Relaxed structures from a DFT study of interstitial H in amorphous InGaZnO4 (cooled at 3 K/ps)

They can include metastable forms and reference structures, such as a clean host or a free molecule. Learned potentials proposed many of the starting structures, and made any amorphous part.

A periodic cell (Ga24HIn24O96Zn24, charge +1), relaxed in HSE06:
169
Lattice="12.8984 0 0 0 12.8984 0 0 0 12.8984" pbc="T T T"
Zn 5.77 8.19 0.193
O 9.686 11.907 0.168
O 11.45 1.334 0.33
O 1.48 2.969 0.266
Ga 7.863 12.186 0.307
O 4.638 2.268 0.42
O 7.731 4.242 0.392
Zn 8.03 6.285 0.423
O 12.693 7.135 0.4
O 11.588 4.046 0.532
O 5.829 12.233 0.537
Ga 10.939 7.699 0.836
O 7.843 1.009 1.053
O 9.764 6.379 1.065
Zn 5.878 4.744 1.183
O 4.805 9.524 1.179
O 7.625 10.603 1.388
Ga 0.926 12.163 1.388
In 12.751 2.421 1.53
O 6.437 6.775 1.512
Zn 10.624 0.013 1.571
In 3.029 2.874 1.693
O 2.618 7.676 1.708
In 5.806 1.093 1.811
O 12.103 11.64 1.772
In 8.44 2.781 1.87
O 1.033 5.177 1.89
Zn 10.813 5.019 2.097
Ga 5.907 10.643 2.07
O 2.347 11.314 2.137
O 4.177 4.682 2.211
O 10.698 8.926 2.188
Zn 3.105 9.527 2.187
O 0.957 0.86 2.369
In 0.647 7.246 2.426
Zn 8.987 9.828 2.385
O 6.529 3.042 2.648
O 4.014 1.47 2.933
Zn 3.449 6.448 2.982
O 10.168 1.258 3.105
O 9.494 3.981 3.105
H 4.511 4.299 3.067
O 11.665 6.524 3.088
O 5.34 12.079 3.097
O 12.199 3.487 3.242
Zn 3.389 12.511 3.167
O 0.514 9.137 3.274
In 11.745 10.39 3.348
In 6.728 7.532 3.433
O 2.058 3.194 3.583
Ga 0.834 4.547 3.672
O 6.153 9.52 3.708
O 8.713 8.34 3.788
O 9.754 11.162 3.765
O 7.183 0.882 3.96
Ga 10.452 7.563 3.98
O 1.755 6.223 4.083
Zn 8.941 0.059 4.19
Zn 0.731 0.325 4.221
Ga 11.061 2.439 4.25
O 4.79 6.902 4.249
O 3.251 9.464 4.182
Ga 6.377 2.533 4.505
O 7.148 5.823 4.528
O 4.901 3.77 4.657
Ga 6.073 12.477 4.806
In 3.389 2.24 4.892
In 8.785 4.722 4.944
O 12.793 11.477 4.899
O 2.555 0.163 4.98
Ga 4.848 9.626 5.018
In 1.416 9.749 5.01
O 11.038 8.996 5.134
Ga 5.448 5.46 5.163
O 12.379 1.435 5.278
O 10.126 6.296 5.375
In 8.989 9.921 5.372
O 7.574 11.548 5.489
O 5.271 1.226 5.651
O 10.387 3.431 5.679
O 0.257 4.806 5.689
O 4.814 11.389 5.686
O 7.504 3.234 5.807
Ga 1.38 6.34 5.872
O 9.579 0.586 6.077
O 0.672 8.04 6.178
In 11.465 12.524 6.211
Zn 0.568 2.798 6.379
Zn 11.336 5.047 6.383
Ga 3.28 12.093 6.406
O 2.464 2.884 6.609
O 5.162 8.829 6.637
Zn 9.126 2.332 6.719
O 8.046 8.629 6.684
Ga 11.926 8.709 6.76
O 2.176 10.648 6.761
Zn 9.064 7.076 6.943
O 5.388 5.502 6.99
O 2.788 6.118 6.957
O 10.122 10.957 7.024
In 8.25 12.239 7.325
O 8.551 5.322 7.432
Ga 5.232 1.247 7.563
In 4.351 7.245 7.72
In 6.802 4.151 7.784
O 10.788 7.713 7.751
Ga 6.647 9.115 7.754
O 3.75 0.179 7.87
In 3.378 4.223 7.927
O 12.534 2.584 8.076
O 5.082 2.99 8.114
O 12.628 9.769 8.129
O 12.182 12.55 8.124
O 6.853 0.685 8.165
Ga 1.562 9.917 8.335
O 8.531 2.858 8.445
O 11.374 5.057 8.46
O 7.146 10.714 8.453
O 1.513 4.74 8.848
O 2.678 8.415 8.874
O 5.942 7.909 8.962
In 10.999 11.026 9.02
Ga 12.591 1.088 9.14
Ga 12.791 4.035 9.143
Ga 11.328 6.81 9.222
In 9.252 4.686 9.35
O 9.125 12.511 9.284
O 3.99 5.819 9.471
Zn 2.877 12.884 9.619
In 1.933 6.564 9.695
O 2.23 10.957 9.736
In 8.026 1.381 9.858
O 7.163 4.943 9.919
O 1.305 1.037 10.001
O 12.879 7.215 10.037
Ga 7.999 11.121 10.009
O 9.855 6.499 10.235
O 9.361 9.946 10.331
O 11.364 1.25 10.493
In 5.948 6.609 10.581
In 3.591 9.384 10.598
O 3.384 3.046 10.768
O 5.285 10.356 10.919
O 11.961 11.115 10.896
O 4.301 0.296 10.957
O 6.5 2.252 11.035
O 9.091 3.244 11.004
O 12.739 3.803 10.974
Zn 9.105 8.091 11.065
Zn 1.607 2.421 11.273
Zn 3.742 4.834 11.3
Zn 1.036 10.898 11.331
O 7.329 12.234 11.311
Ga 4.7 2.009 11.498
Ga 7.157 3.904 11.537
O 4.399 7.715 11.687
Zn 12.785 8.27 11.665
O 1.725 9.051 11.745
Ga 5.434 11.955 11.661
Zn 12.116 0.045 11.825
In 10.957 2.846 11.795
O 2.107 5.895 11.755
O 7.404 7.537 11.882
O 5.533 4.968 12.045
O 10.817 8.629 12.135
Zn 10.45 10.523 12.053
O 0.977 12.399 12.493
Zn 2.724 7.519 12.728
In 0.466 5.04 12.789

A periodic cell (Ga24HIn24O96Zn24, charge +1), relaxed in r2SCAN:
169
Lattice="12.8984 0 0 0 12.8984 0 0 0 12.8984" pbc="T T T"
Zn 5.789 8.138 0.158
O 9.713 11.884 0.186
O 11.488 1.3 0.343
O 1.466 2.959 0.286
Ga 7.887 12.163 0.304
O 4.639 2.089 0.419
O 7.825 4.195 0.413
Zn 8.022 6.227 0.366
O 12.654 7.141 0.423
O 5.844 12.167 0.545
O 11.562 4.042 0.565
Ga 10.899 7.701 0.835
O 7.859 0.98 1.055
O 9.705 6.409 1.162
O 4.82 9.449 1.193
Zn 5.941 4.665 1.348
O 3.967 4.729 1.362
O 7.65 10.569 1.384
Ga 0.981 12.108 1.438
O 6.443 6.716 1.501
Zn 10.635 0.002 1.581
In 12.783 2.384 1.557
In 3.08 2.836 1.702
O 2.575 7.684 1.716
In 5.84 1.056 1.831
O 12.132 11.659 1.817
In 8.491 2.748 1.908
O 1.071 5.211 1.907
Ga 5.907 10.638 2.018
Zn 10.78 5.018 2.122
O 10.742 8.917 2.224
Zn 3.163 9.45 2.27
O 2.374 11.24 2.269
O 1.052 0.836 2.389
In 0.611 7.287 2.45
Zn 9.036 9.84 2.369
O 6.53 3.114 2.629
Zn 3.199 5.994 2.573
O 4.065 1.473 3.002
O 10.122 1.295 3.063
O 11.677 6.482 3.138
O 5.337 12.038 3.106
O 12.199 3.489 3.235
O 9.512 3.968 3.205
Zn 3.39 12.547 3.189
O 0.54 9.17 3.311
In 6.789 7.552 3.351
In 11.763 10.414 3.406
O 2.088 3.257 3.575
Ga 0.798 4.564 3.693
O 6.149 9.491 3.704
O 8.732 8.363 3.798
O 9.754 11.188 3.764
O 7.156 0.919 3.899
O 4.577 6.712 3.989
Ga 10.471 7.572 3.983
O 1.736 6.236 4.066
Zn 8.916 0.07 4.168
Zn 0.716 0.337 4.237
Ga 10.982 2.516 4.232
H 3.983 7.423 4.322
O 3.328 9.167 4.287
Ga 6.348 2.571 4.495
O 7.033 5.833 4.455
O 4.878 3.741 4.747
Ga 6.059 12.518 4.804
In 3.36 2.27 4.929
O 12.821 11.496 4.942
O 2.536 0.187 5.005
In 8.726 4.793 5.018
In 1.47 9.712 5.042
O 11.062 9.006 5.149
Ga 4.905 9.702 5.054
O 12.34 1.466 5.25
Ga 5.357 5.436 5.162
O 10.119 6.34 5.396
In 8.994 9.934 5.384
O 7.549 11.567 5.468
O 5.289 1.216 5.674
O 10.383 3.466 5.719
O 0.247 4.794 5.696
O 4.777 11.426 5.682
O 7.498 3.233 5.803
Ga 1.407 6.304 5.877
O 9.553 0.605 6.039
O 0.705 8.006 6.226
In 11.461 12.562 6.216
Zn 0.523 2.796 6.376
Zn 11.331 5.076 6.395
Ga 3.247 12.132 6.437
O 5.222 8.789 6.602
Zn 9.127 2.339 6.712
O 2.415 2.85 6.668
O 2.975 6.021 6.701
O 8.074 8.643 6.725
Ga 11.951 8.699 6.777
O 2.21 10.633 6.776
O 5.543 5.618 6.96
Zn 9.092 7.101 7.002
O 10.118 10.984 7.015
In 8.242 12.259 7.32
O 8.582 5.32 7.383
Ga 5.239 1.256 7.583
In 4.338 7.245 7.727
In 6.805 4.156 7.794
O 10.802 7.741 7.799
Ga 6.658 9.099 7.79
O 3.75 0.191 7.898
In 3.353 4.231 7.96
O 12.529 2.603 8.101
O 5.066 3.006 8.119
O 12.637 9.782 8.137
O 12.215 12.568 8.131
O 6.857 0.696 8.197
O 8.552 2.851 8.436
Ga 1.57 9.893 8.351
O 7.125 10.735 8.442
O 11.371 5.08 8.46
O 1.47 4.874 8.741
O 2.675 8.389 8.855
O 5.883 7.988 9.037
In 11.003 11.049 9.027
Ga 12.807 4.076 9.14
Ga 12.618 1.105 9.161
In 9.288 4.676 9.332
Ga 11.359 6.823 9.267
O 9.151 12.492 9.281
O 4.006 5.851 9.37
Zn 2.872 12.874 9.636
O 2.262 10.951 9.738
In 8.067 1.379 9.889
O 7.202 4.923 9.882
In 2.023 6.527 9.864
O 1.339 1.072 10.03
Ga 7.983 11.117 10.008
O 0.014 7.174 10.105
O 9.862 6.497 10.257
O 9.342 9.937 10.341
O 11.393 1.214 10.523
In 5.856 6.505 10.545
In 3.677 9.371 10.535
O 4.33 0.321 10.903
O 5.356 10.368 10.934
O 11.989 11.1 10.912
O 6.518 2.255 11.038
O 3.408 3.211 10.961
O 9.111 3.209 10.995
O 12.761 3.824 10.973
Zn 9.056 8.082 11.055
Zn 1.645 2.46 11.296
Zn 1.068 10.853 11.341
O 7.356 12.277 11.307
Ga 4.715 2.036 11.48
Ga 7.202 3.896 11.552
Ga 5.45 11.99 11.648
O 4.378 7.7 11.679
Zn 12.776 8.281 11.688
O 1.735 9.022 11.703
Zn 12.19 0.025 11.85
In 10.98 2.83 11.81
O 2.133 5.891 11.884
O 7.377 7.496 11.864
O 5.663 4.97 12.048
Zn 10.452 10.515 12.042
O 10.792 8.621 12.131
Zn 3.74 4.738 12.169
O 1.035 12.333 12.534
In 0.437 5.046 12.819
Zn 2.724 7.603 12.752

A periodic cell (Ga24HIn24O96Zn24, charge +1), relaxed in HSE06:
169
Lattice="12.8984 0 0 0 12.8984 0 0 0 12.8984" pbc="T T T"
Zn 5.775 8.136 0.153
O 9.709 11.871 0.209
O 1.474 2.954 0.302
Ga 7.885 12.153 0.319
O 11.476 1.323 0.351
O 4.667 2.09 0.429
O 7.818 4.192 0.396
Zn 8.015 6.234 0.361
O 12.654 7.14 0.429
O 11.582 4.045 0.552
O 5.832 12.164 0.564
Ga 10.906 7.716 0.842
O 7.856 0.969 1.079
O 9.709 6.425 1.126
O 4.823 9.448 1.209
Zn 5.938 4.663 1.327
O 3.965 4.729 1.35
O 7.643 10.573 1.404
O 6.45 6.725 1.507
Ga 0.97 12.108 1.457
Zn 10.64 0.009 1.587
In 12.789 2.384 1.551
In 3.099 2.839 1.691
O 2.553 7.688 1.716
In 5.84 1.045 1.839
In 8.468 2.751 1.892
O 1.066 5.223 1.909
O 12.127 11.659 1.85
Ga 5.904 10.639 2.028
Zn 10.769 5.032 2.09
O 10.737 8.93 2.228
Zn 3.162 9.448 2.277
O 2.362 11.24 2.28
O 1.024 0.832 2.403
Zn 9.035 9.86 2.394
In 0.601 7.289 2.457
O 6.527 3.099 2.626
Zn 3.183 5.995 2.561
O 4.058 1.467 2.985
O 10.133 1.289 3.091
O 9.488 3.988 3.146
O 11.658 6.503 3.115
O 5.339 12.034 3.12
O 12.213 3.471 3.234
Zn 3.392 12.539 3.197
In 6.796 7.558 3.347
O 0.524 9.162 3.337
In 11.759 10.41 3.422
O 2.11 3.271 3.555
Ga 0.803 4.555 3.685
O 6.136 9.476 3.714
O 8.728 8.37 3.803
O 9.756 11.182 3.795
O 7.154 0.912 3.913
O 4.566 6.695 3.983
Ga 10.461 7.581 3.982
O 1.718 6.229 4.065
Zn 8.922 0.078 4.191
Ga 11.022 2.484 4.24
Zn 0.713 0.32 4.252
H 3.985 7.405 4.323
O 3.325 9.168 4.3
Ga 6.349 2.56 4.49
O 7.039 5.853 4.457
O 4.887 3.733 4.731
Ga 6.061 12.513 4.814
In 3.366 2.271 4.904
O 2.54 0.192 5.009
In 8.729 4.783 4.959
In 1.474 9.705 5.046
O 12.801 11.491 4.96
Ga 5.369 5.425 5.139
Ga 4.902 9.697 5.066
O 11.05 9.002 5.16
O 12.349 1.457 5.274
O 10.1 6.323 5.368
In 8.999 9.941 5.4
O 7.549 11.567 5.491
O 5.285 1.216 5.667
O 10.373 3.464 5.678
O 0.241 4.799 5.696
O 4.773 11.422 5.683
O 7.499 3.256 5.777
Ga 1.397 6.31 5.87
O 9.556 0.6 6.067
O 0.705 8.014 6.215
In 11.458 12.561 6.235
Zn 0.546 2.804 6.39
Zn 11.314 5.066 6.386
Ga 3.251 12.134 6.437
O 2.443 2.877 6.633
O 5.224 8.798 6.62
Zn 9.116 2.356 6.691
O 2.943 6.062 6.735
O 8.089 8.655 6.733
Ga 11.957 8.697 6.774
O 2.201 10.64 6.772
O 5.504 5.599 6.939
Zn 9.096 7.096 6.978
O 10.114 10.994 7.04
In 8.238 12.258 7.334
O 8.579 5.324 7.386
Ga 5.234 1.272 7.571
In 4.35 7.251 7.732
In 6.807 4.18 7.776
O 10.835 7.69 7.764
Ga 6.671 9.101 7.795
O 3.753 0.201 7.891
In 3.373 4.255 7.92
O 12.565 2.591 8.111
O 5.076 3.024 8.097
O 12.636 9.778 8.135
O 12.198 12.574 8.144
O 6.852 0.704 8.178
Ga 1.571 9.893 8.347
O 8.539 2.872 8.418
O 11.376 5.051 8.467
O 7.14 10.729 8.462
O 1.496 4.837 8.758
O 2.671 8.391 8.87
O 5.927 7.944 9.009
In 11.013 11.046 9.028
Ga 12.821 4.065 9.147
Ga 12.636 1.099 9.173
Ga 11.372 6.798 9.249
In 9.277 4.689 9.325
O 9.126 12.53 9.295
O 4.011 5.86 9.36
Zn 2.894 12.869 9.642
O 2.242 10.951 9.736
In 8.056 1.414 9.847
In 2.029 6.506 9.844
O 7.198 4.924 9.874
O 1.352 1.06 10.041
Ga 8.007 11.132 10.014
O 0.025 7.158 10.084
O 9.868 6.506 10.227
O 9.369 9.953 10.322
O 11.417 1.235 10.533
In 5.862 6.515 10.544
In 3.616 9.366 10.567
O 4.349 0.311 10.922
O 5.281 10.355 10.947
O 11.979 11.121 10.906
O 6.539 2.25 11.036
O 3.431 3.192 10.99
O 9.136 3.233 10.975
O 12.774 3.825 10.978
Zn 9.07 8.084 11.047
Zn 1.661 2.464 11.296
Zn 1.05 10.874 11.338
O 7.342 12.209 11.344
Ga 4.737 2.02 11.495
Ga 7.204 3.903 11.535
O 4.362 7.692 11.678
Zn 12.77 8.248 11.677
O 1.712 9.036 11.716
Ga 5.443 11.96 11.671
In 10.991 2.844 11.802
Zn 12.181 0.039 11.864
O 2.122 5.889 11.869
O 7.379 7.503 11.851
O 5.671 4.981 12.033
Zn 10.456 10.522 12.037
O 10.795 8.625 12.136
Zn 3.746 4.741 12.155
O 1.013 12.329 12.559
Zn 2.698 7.596 12.749
In 0.448 5.043 12.827

A periodic cell (Ga24HIn24O96Zn24, charge +1), relaxed in r2SCAN:
169
Lattice="12.8984 0 0 0 12.8984 0 0 0 12.8984" pbc="T T T"
Zn 5.775 8.115 0.179
O 9.749 11.903 0.202
O 11.521 1.296 0.328
O 1.481 2.975 0.274
Ga 7.933 12.207 0.316
O 4.629 2.086 0.417
O 7.79 4.203 0.414
Zn 8.005 6.223 0.359
O 12.596 7.119 0.427
O 5.867 12.181 0.547
O 11.564 4.05 0.555
Ga 10.858 7.7 0.846
O 7.861 1.014 1.062
O 9.662 6.416 1.207
O 4.826 9.481 1.153
O 3.969 4.717 1.371
Zn 5.933 4.663 1.366
O 7.677 10.604 1.388
Ga 1.006 12.127 1.41
In 12.794 2.402 1.541
O 6.43 6.72 1.505
Zn 10.672 0.018 1.594
In 3.072 2.827 1.716
O 2.578 7.704 1.655
In 5.846 1.073 1.84
O 12.169 11.692 1.849
In 8.492 2.771 1.917
O 1.084 5.217 1.892
Ga 5.925 10.647 2
Zn 10.792 5.027 2.121
O 10.752 8.927 2.23
Zn 3.162 9.461 2.244
O 2.403 11.26 2.231
O 1.092 0.86 2.364
In 0.613 7.301 2.416
Zn 9.051 9.861 2.385
Zn 3.192 6.022 2.532
O 6.531 3.119 2.646
O 4.079 1.483 3.015
O 10.131 1.297 3.066
O 11.69 6.484 3.142
O 5.35 12.039 3.103
O 12.21 3.493 3.226
O 9.528 3.972 3.212
Zn 3.404 12.553 3.185
O 0.561 9.172 3.31
In 6.819 7.546 3.355
In 11.787 10.415 3.406
O 2.097 3.269 3.591
Ga 0.805 4.579 3.68
O 6.155 9.486 3.669
O 8.753 8.371 3.812
O 9.785 11.191 3.781
O 7.168 0.921 3.904
O 1.734 6.257 4.047
O 4.584 6.708 3.973
Ga 10.493 7.574 4
Zn 8.93 0.07 4.179
Zn 0.732 0.338 4.211
Ga 10.994 2.519 4.226
H 3.988 7.412 4.31
O 3.321 9.181 4.257
O 7.041 5.808 4.423
Ga 6.355 2.566 4.511
O 4.893 3.738 4.79
Ga 6.077 12.513 4.804
In 3.366 2.279 4.946
O 12.85 11.497 4.942
O 2.55 0.187 4.998
In 8.734 4.789 5.028
Ga 4.903 9.706 5.006
In 1.476 9.705 5.057
O 12.354 1.461 5.236
Ga 5.363 5.444 5.162
O 11.095 9.002 5.167
O 10.132 6.334 5.403
In 9.025 9.93 5.402
O 7.574 11.565 5.459
O 5.299 1.208 5.678
O 10.395 3.457 5.722
O 0.256 4.79 5.687
O 4.796 11.413 5.681
O 7.511 3.224 5.815
Ga 1.42 6.293 5.862
O 9.568 0.6 6.05
O 0.73 7.994 6.245
In 11.478 12.555 6.208
Zn 0.521 2.789 6.367
Zn 11.344 5.066 6.394
Ga 3.263 12.131 6.428
O 5.209 8.744 6.533
O 3.007 5.937 6.639
Zn 9.144 2.335 6.732
O 2.408 2.821 6.694
O 8.067 8.607 6.706
Ga 11.984 8.721 6.811
O 2.232 10.633 6.789
O 5.634 5.692 6.947
Zn 9.117 7.087 7.011
O 10.144 10.969 7.013
In 8.246 12.257 7.329
O 8.597 5.305 7.384
Ga 5.247 1.26 7.586
In 4.305 7.209 7.66
Ga 6.629 9.104 7.703
In 6.807 4.152 7.787
O 10.804 7.772 7.81
O 3.763 0.186 7.897
In 3.311 4.198 8.013
O 12.56 2.629 8.113
O 5.058 3.021 8.101
O 12.204 12.588 8.13
O 6.848 0.687 8.218
O 12.682 9.8 8.169
O 7.096 10.73 8.349
Ga 1.617 9.899 8.386
O 8.546 2.83 8.456
O 11.359 5.077 8.455
O 1.471 4.943 8.755
O 2.726 8.385 8.807
In 10.946 11.108 9.044
Ga 12.819 4.115 9.145
O 5.727 8.154 9.065
Ga 12.625 1.121 9.157
In 9.283 4.656 9.338
Ga 11.331 6.818 9.264
O 9.106 12.421 9.28
O 4.012 5.875 9.352
Zn 2.884 12.868 9.633
O 2.468 10.891 9.76
In 8.074 1.341 9.921
O 7.185 4.942 9.871
In 2.022 6.609 9.899
O 1.349 1.056 10.024
Ga 7.742 11.049 10.047
O 12.87 7.106 10.135
O 9.82 6.498 10.237
In 4.136 9.386 10.202
O 9.166 9.939 10.415
O 11.389 1.207 10.514
In 5.816 6.49 10.53
O 5.745 10.521 10.792
O 4.329 0.336 10.913
O 3.388 3.23 10.934
O 11.962 11.074 10.898
O 6.491 2.286 11.012
O 9.104 3.214 11.014
O 12.775 3.818 10.972
Zn 9 8.074 11.044
Zn 1.633 2.455 11.291
O 7.426 12.444 11.316
Zn 1.157 10.804 11.35
Ga 4.7 2.071 11.475
Ga 7.181 3.909 11.546
O 4.391 7.841 11.612
Ga 5.534 12.105 11.65
Zn 12.662 8.286 11.677
O 1.567 8.966 11.651
In 10.987 2.823 11.805
O 7.324 7.462 11.847
Zn 12.172 12.879 11.831
O 2.158 5.936 11.898
O 5.628 4.981 12.037
Zn 10.38 10.513 12.003
O 10.714 8.609 12.139
Zn 3.706 4.739 12.194
O 1.036 12.309 12.499
Zn 2.703 7.758 12.666
In 0.44 5.075 12.8

A periodic cell (Ga24HIn24O96Zn24, charge +1), relaxed in HSE06:
169
Lattice="12.8984 0 0 0 12.8984 0 0 0 12.8984" pbc="T T T"
Zn 5.77 8.117 0.173
O 9.743 11.901 0.209
O 11.512 1.317 0.335
O 1.489 2.968 0.293
Ga 7.934 12.21 0.325
O 4.656 2.089 0.43
O 7.777 4.203 0.401
Zn 7.999 6.229 0.357
O 12.591 7.114 0.436
O 11.586 4.053 0.545
O 5.87 12.183 0.555
Ga 10.861 7.713 0.855
O 7.861 1.011 1.088
O 9.665 6.427 1.181
O 4.833 9.486 1.162
Zn 5.928 4.665 1.347
O 3.966 4.72 1.361
O 7.677 10.615 1.405
Ga 0.989 12.119 1.426
In 12.801 2.399 1.537
O 6.438 6.732 1.511
Zn 10.677 0.023 1.595
O 2.557 7.711 1.65
In 3.091 2.833 1.705
In 5.847 1.064 1.849
In 8.466 2.783 1.903
O 1.081 5.229 1.892
O 12.159 11.681 1.874
Ga 5.928 10.649 2.007
Zn 10.785 5.037 2.096
O 10.742 8.932 2.24
Zn 3.165 9.46 2.246
O 2.39 11.258 2.239
O 1.058 0.848 2.376
In 0.603 7.304 2.421
Zn 9.046 9.877 2.416
Zn 3.175 6.027 2.517
O 6.526 3.108 2.648
O 4.072 1.478 2.999
O 10.147 1.283 3.094
O 11.675 6.5 3.128
O 5.354 12.037 3.108
O 12.223 3.475 3.226
O 9.51 3.982 3.163
Zn 3.404 12.546 3.188
O 0.542 9.162 3.336
In 6.826 7.549 3.354
In 11.78 10.408 3.423
O 2.116 3.279 3.57
Ga 0.81 4.571 3.67
O 6.143 9.471 3.673
O 8.745 8.375 3.826
O 9.785 11.181 3.816
O 7.167 0.914 3.919
O 1.717 6.252 4.043
O 4.577 6.691 3.969
Ga 10.485 7.58 4.002
Zn 8.938 0.076 4.201
Zn 0.727 0.321 4.226
Ga 11.028 2.49 4.233
H 3.993 7.394 4.311
O 3.319 9.181 4.266
O 7.048 5.822 4.427
Ga 6.357 2.555 4.512
O 4.9 3.729 4.782
Ga 6.08 12.506 4.809
In 3.37 2.278 4.919
O 2.554 0.191 4.999
In 8.738 4.775 4.979
Ga 4.9 9.699 5.012
O 12.829 11.49 4.959
Ga 5.375 5.432 5.143
In 1.48 9.697 5.059
O 11.083 8.995 5.181
O 12.361 1.453 5.258
O 10.113 6.316 5.38
In 9.03 9.931 5.425
O 7.572 11.561 5.479
O 5.296 1.205 5.672
O 10.385 3.451 5.689
O 0.251 4.795 5.686
O 4.791 11.409 5.675
O 7.513 3.243 5.798
Ga 1.408 6.299 5.852
O 9.569 0.595 6.079
O 0.731 8.001 6.236
In 11.473 12.553 6.222
Zn 0.541 2.795 6.377
Zn 11.329 5.055 6.388
Ga 3.266 12.133 6.426
O 5.217 8.748 6.542
Zn 9.136 2.348 6.723
O 2.434 2.844 6.659
O 2.984 5.973 6.656
O 8.082 8.617 6.733
Ga 11.992 8.721 6.813
O 2.228 10.637 6.782
O 5.604 5.675 6.933
Zn 9.121 7.079 6.994
O 10.142 10.976 7.035
In 8.24 12.256 7.338
O 8.598 5.3 7.391
Ga 5.241 1.274 7.575
In 4.312 7.215 7.658
Ga 6.633 9.11 7.713
In 6.811 4.168 7.774
O 10.838 7.723 7.78
O 3.764 0.193 7.888
In 3.33 4.224 7.963
O 12.6 2.622 8.124
O 5.065 3.037 8.079
O 12.188 12.601 8.137
O 6.84 0.69 8.203
O 12.688 9.801 8.164
Ga 1.623 9.896 8.382
O 7.1 10.731 8.364
O 8.53 2.837 8.454
O 11.364 5.047 8.464
O 1.497 4.915 8.766
O 2.728 8.383 8.815
In 10.943 11.13 9.046
O 5.725 8.151 9.062
Ga 12.644 1.119 9.167
Ga 12.835 4.108 9.152
Ga 11.341 6.793 9.25
In 9.273 4.661 9.336
O 4.018 5.882 9.34
O 9.09 12.441 9.286
Zn 2.905 12.862 9.638
O 2.47 10.882 9.757
In 8.049 1.35 9.895
O 7.18 4.949 9.863
In 2.028 6.59 9.882
O 1.36 1.041 10.036
O 12.88 7.09 10.115
Ga 7.755 11.062 10.051
O 9.823 6.505 10.209
In 4.13 9.376 10.201
O 9.169 9.947 10.411
O 11.413 1.229 10.521
In 5.816 6.497 10.526
O 5.714 10.517 10.792
O 4.341 0.333 10.932
O 11.945 11.095 10.885
O 6.505 2.289 11.011
O 3.405 3.214 10.97
O 9.128 3.243 11.005
O 12.791 3.819 10.977
Zn 9.008 8.074 11.038
Zn 1.644 2.457 11.293
Zn 1.146 10.812 11.345
O 7.418 12.428 11.327
Ga 4.718 2.061 11.493
Ga 7.181 3.92 11.53
O 4.383 7.842 11.608
Zn 12.656 8.253 11.67
O 1.538 8.979 11.661
Ga 5.532 12.087 11.663
In 10.999 2.836 11.8
O 7.323 7.462 11.833
Zn 12.166 12.89 11.841
O 2.149 5.938 11.885
O 5.631 4.993 12.022
Zn 10.379 10.517 11.995
O 10.713 8.612 12.146
Zn 3.708 4.744 12.185
O 1.012 12.296 12.52
Zn 2.677 7.766 12.654
In 0.45 5.075 12.808
